Relaxed point defects in Nb2C (Pnma)

Each is one defect in a periodic cell, named by the atoms that it adds and removes. Nearby atoms may have rearranged, and its site needn't be the most stable one. Unless it was free, the lattice is the bulk crystal's, which may come from another functional.

Mg in place of one Nb atom (C24MgNb47), relaxed in r2SCAN:
72
Lattice="0 0 -9.952 0 9.2793 4.976 10.9731 0 0" pbc="T T T"
Nb 0.478 0.775 -8.761
Nb 6.021 0.775 -8.718
Nb 8.742 2.332 -8.637
C 4.144 0.775 -7.548
C 4.116 3.861 -7.496
C 6.855 2.32 -7.416
Mg 2.236 0.775 -6.309
Nb 4.984 2.303 -6.253
Nb 2.235 3.872 -6.263
Nb 10.521 2.321 -6.181
Nb 7.726 3.866 -6.153
Nb 4.983 5.409 -6.242
Nb 10.473 5.416 -6.2
Nb 7.739 0.775 -6.147
Nb 7.716 6.962 -6.15
C 1.371 2.363 -4.969
C 1.366 5.428 -5.014
C 1.36 8.51 -5.028
C 9.633 0.776 -4.928
C 9.618 3.866 -4.928
C 9.608 6.96 -4.933
Nb 0.532 0.775 -3.751
Nb 3.243 2.335 -3.81
Nb 3.256 5.423 -3.797
Nb 3.252 8.512 -3.793
Nb 5.981 0.775 -3.722
Nb 8.753 2.321 -3.666
Nb 0.496 3.905 -3.726
Nb 5.998 3.868 -3.717
Nb 8.733 5.421 -3.663
Nb 0.502 6.977 -3.745
Nb 5.986 6.964 -3.713
Nb 8.742 8.498 -3.661
C 4.125 0.775 -2.535
C 6.855 2.321 -2.45
C 4.125 3.874 -2.533
C 4.116 6.969 -2.521
C 6.849 5.417 -2.44
C 6.855 8.51 -2.441
Nb 2.244 0.775 -1.308
Nb 4.985 2.323 -1.271
Nb 2.231 3.853 -1.312
Nb 4.983 5.42 -1.266
Nb 2.234 6.957 -1.287
Nb 4.984 8.527 -1.277
Nb 7.723 0.775 -1.184
Nb 10.468 2.326 -1.232
Nb 7.717 3.867 -1.174
Nb 10.473 5.414 -1.223
Nb 7.727 6.964 -1.177
Nb 10.521 8.509 -1.204
C 1.36 2.32 -0.052
C 9.606 0.775 0.046
C 9.608 3.869 0.043
C 1.367 5.402 -0.038
C 9.617 6.963 0.048
C 1.372 8.467 0.008
Nb 3.251 2.318 1.183
Nb 0.502 3.853 1.231
Nb 3.255 5.407 1.179
Nb 3.244 8.495 1.166
Nb 5.986 3.866 1.263
Nb 8.733 5.409 1.312
Nb 0.496 6.925 1.25
Nb 5.998 6.962 1.259
Nb 8.753 8.509 1.31
C 4.126 6.955 2.443
C 6.849 5.413 2.536
C 6.855 8.508 2.525
Nb 2.231 6.977 3.663
Nb 4.985 8.506 3.705
Nb 10.468 8.504 3.744
